Relaxed surfaces of Zn5Ni6Sb2 (R-3m)

Miller indices refer to the conventional cell with roughly a = 4.1 Å, c = 35.7 Å. A slab's termination, or an adsorbate's site, needn't be the most stable one. Unless it was free, the lattice is the bulk crystal's, which may come from another functional.

A (0001) slab (6 Ni, 2 Sb and 5 Zn atoms), relaxed in r2SCAN:
13
Lattice="4.0388 0 0 -2.0194 3.4977 0 0 0 24.537" pbc="T T F"
Sb 0 0 7.151
Ni 2.019 1.166 8.202
Zn 0 2.332 8.989
Ni 0 0 9.79
Zn 2.019 1.166 10.624
Ni 0 2.332 11.462
Zn 0 0 12.269
Ni 2.019 1.166 13.075
Zn 0 2.332 13.913
Ni 0 0 14.747
Zn 2.019 1.166 15.548
Ni 0 2.332 16.335
Sb 0 0 17.386

A (0001) slab with H added as an adsorbate (1 H, 18 Ni, 6 Sb and 15 Zn atoms), relaxed in r2SCAN with the first 21 atoms held:
40
Lattice="0 6.9955 0 -6.0582 3.4977 0 0 0 24.537" pbc="T T F"
Sb 0 0 5.901
Sb -2.019 3.498 5.901
Sb -4.039 6.995 5.901
Ni -2.019 1.166 6.952
Ni -4.039 4.664 6.952
Ni 0 4.664 6.952
Zn -4.039 2.332 7.739
Zn 0 2.332 7.739
Zn -2.019 5.83 7.739
Ni 0 0 8.54
Ni -2.019 3.498 8.54
Ni -4.039 6.995 8.54
Zn -2.019 1.166 9.374
Zn -4.039 4.664 9.374
Zn 0 4.664 9.374
Ni -4.039 2.332 10.212
Ni 0 2.332 10.212
Ni -2.019 5.83 10.212
Zn 0 0 11.019
Zn -2.019 3.498 11.019
Zn -4.039 6.995 11.019
Ni -2.016 1.167 11.824
Ni -4.041 4.665 11.824
Ni 0 4.66 11.826
Zn -4.037 2.33 12.655
Zn -0.005 2.333 12.689
Zn -2.019 5.829 12.656
Ni -2.03 3.504 13.522
Ni -4.038 6.994 13.509
Ni -6.057 10.488 13.51
Zn -2.001 1.171 14.29
Zn -4.065 4.679 14.289
Zn -6.053 8.14 14.294
Ni -2.005 5.829 15.066
Ni -4.026 9.319 15.065
Ni -0.004 2.331 15.204
Sb -3.972 7.019 16.144
Sb -6.042 10.419 16.147
Sb -2.118 3.558 16.17
H -0.334 2.451 16.648

A (0001) slab with H added as an adsorbate (1 H, 18 Ni, 6 Sb and 15 Zn atoms), relaxed in r2SCAN with the first 21 atoms held:
40
Lattice="0 6.9955 0 -6.0582 3.4977 0 0 0 24.537" pbc="T T F"
Sb 0 0 5.901
Sb -2.019 3.498 5.901
Sb -4.039 6.995 5.901
Ni -2.019 1.166 6.952
Ni -4.039 4.664 6.952
Ni 0 4.664 6.952
Zn -4.039 2.332 7.739
Zn 0 2.332 7.739
Zn -2.019 5.83 7.739
Ni 0 0 8.54
Ni -2.019 3.498 8.54
Ni -4.039 6.995 8.54
Zn -2.019 1.166 9.374
Zn -4.039 4.664 9.374
Zn 0 4.664 9.374
Ni -4.039 2.332 10.212
Ni 0 2.332 10.212
Ni -2.019 5.83 10.212
Zn 0 0 11.019
Zn -2.019 3.498 11.019
Zn -4.039 6.995 11.019
Ni -2.014 1.163 11.837
Ni -4.044 4.66 11.837
Ni 0 4.67 11.837
Zn -4.031 2.327 12.67
Zn 0 2.341 12.67
Zn -2.027 5.825 12.67
Ni 0 0 13.448
Ni -2.019 3.498 13.514
Ni -4.039 6.995 13.514
Zn -2.04 1.178 14.306
Zn 0 4.64 14.306
Zn -4.019 4.675 14.306
Ni -4.062 2.345 15.118
Ni 0 2.305 15.118
Ni -1.996 5.843 15.118
Sb 0 0 16.116
Sb -2.019 3.498 16.149
Sb -4.039 6.995 16.149
H 0 0 17.828

A (0001) slab with CO added as an adsorbate (1 C, 18 Ni, 1 O, 6 Sb and 15 Zn atoms), relaxed in r2SCAN with the first 21 atoms held:
41
Lattice="0 6.9955 0 -6.0582 3.4977 0 0 0 24.537" pbc="T T F"
Sb 0 0 5.901
Sb -2.019 3.498 5.901
Sb -4.039 6.995 5.901
Ni -2.019 1.166 6.952
Ni -4.039 4.664 6.952
Ni 0 4.664 6.952
Zn -4.039 2.332 7.739
Zn 0 2.332 7.739
Zn -2.019 5.83 7.739
Ni 0 0 8.54
Ni -2.019 3.498 8.54
Ni -4.039 6.995 8.54
Zn -2.019 1.166 9.374
Zn -4.039 4.664 9.374
Zn 0 4.664 9.374
Ni -4.039 2.332 10.212
Ni 0 2.332 10.212
Ni -2.019 5.83 10.212
Zn 0 0 11.019
Zn -2.019 3.498 11.019
Zn -4.039 6.995 11.019
Ni -1.996 1.179 11.832
Ni 0 4.636 11.832
Ni -4.063 4.677 11.832
Zn -2.02 5.829 12.617
Zn -4.04 9.327 12.617
Zn -0.001 2.331 12.771
Ni -2.07 3.525 13.516
Ni -0.001 6.937 13.517
Ni -3.99 7.023 13.516
Zn -1.917 1.225 14.309
Zn -0.001 4.542 14.309
Zn -4.145 4.723 14.309
Ni -2.021 5.828 14.988
Ni -4.04 9.326 14.988
Ni -0.002 2.33 15.653
Sb -2.224 3.614 16.148
Sb -0.001 6.76 16.148
Sb -3.839 7.11 16.148
C -0.005 2.327 17.395
O -0.006 2.326 18.548

A (0001) slab with CO added as an adsorbate (1 C, 18 Ni, 1 O, 6 Sb and 15 Zn atoms), relaxed in r2SCAN with the first 21 atoms held:
41
Lattice="0 6.9955 0 -6.0582 3.4977 0 0 0 24.537" pbc="T T F"
Sb 0 0 5.901
Sb -2.019 3.498 5.901
Sb -4.039 6.995 5.901
Ni -2.019 1.166 6.952
Ni -4.039 4.664 6.952
Ni 0 4.664 6.952
Zn -4.039 2.332 7.739
Zn 0 2.332 7.739
Zn -2.019 5.83 7.739
Ni 0 0 8.54
Ni -2.019 3.498 8.54
Ni -4.039 6.995 8.54
Zn -2.019 1.166 9.374
Zn -4.039 4.664 9.374
Zn 0 4.664 9.374
Ni -4.039 2.332 10.212
Ni 0 2.332 10.212
Ni -2.019 5.83 10.212
Zn 0 0 11.019
Zn -2.019 3.498 11.019
Zn -4.039 6.995 11.019
Ni -2.02 1.166 11.826
Ni -4.039 4.664 11.826
Ni 0 4.664 11.827
Zn -4.039 2.332 12.67
Zn 0 2.332 12.669
Zn -2.019 5.829 12.669
Ni 0 0 13.497
Ni -2.02 3.497 13.499
Ni -4.038 6.995 13.497
Zn -2.02 1.166 14.302
Zn -4.039 4.663 14.302
Zn 0 4.664 14.303
Ni -4.038 2.332 15.093
Ni 0 2.333 15.091
Ni -2.019 5.829 15.091
Sb -0.001 0 16.135
Sb -2.017 3.499 16.139
Sb -4.04 6.994 16.135
C -5.543 8.471 19.187
O -4.771 8.932 19.867

A (0001) slab (18 Ni, 6 Sb and 15 Zn atoms), relaxed in r2SCAN with the first 21 atoms held:
39
Lattice="0 6.9955 0 -6.0582 3.4977 0 0 0 24.537" pbc="T T F"
Sb 0 0 5.901
Sb -2.019 3.498 5.901
Sb -4.039 6.995 5.901
Ni -2.019 1.166 6.952
Ni -4.039 4.664 6.952
Ni 0 4.664 6.952
Zn -4.039 2.332 7.739
Zn 0 2.332 7.739
Zn -2.019 5.83 7.739
Ni 0 0 8.54
Ni -2.019 3.498 8.54
Ni -4.039 6.995 8.54
Zn -2.019 1.166 9.374
Zn -4.039 4.664 9.374
Zn 0 4.664 9.374
Ni -4.039 2.332 10.212
Ni 0 2.332 10.212
Ni -2.019 5.83 10.212
Zn 0 0 11.019
Zn -2.019 3.498 11.019
Zn -4.039 6.995 11.019
Ni -2.02 1.166 11.826
Ni -4.038 4.663 11.826
Ni 0 4.664 11.826
Zn -4.039 2.332 12.669
Zn 0 2.332 12.668
Zn -2.019 5.829 12.669
Ni 0 0 13.498
Ni -2.019 3.497 13.498
Ni -4.039 6.995 13.498
Zn -4.037 4.663 14.302
Zn -6.058 8.162 14.302
Zn -2.02 8.161 14.302
Ni -4.038 2.332 15.091
Ni -6.057 5.829 15.089
Ni -2.019 5.829 15.091
Sb -6.058 3.498 16.135
Sb -2.018 3.497 16.135
Sb -4.039 6.995 16.136
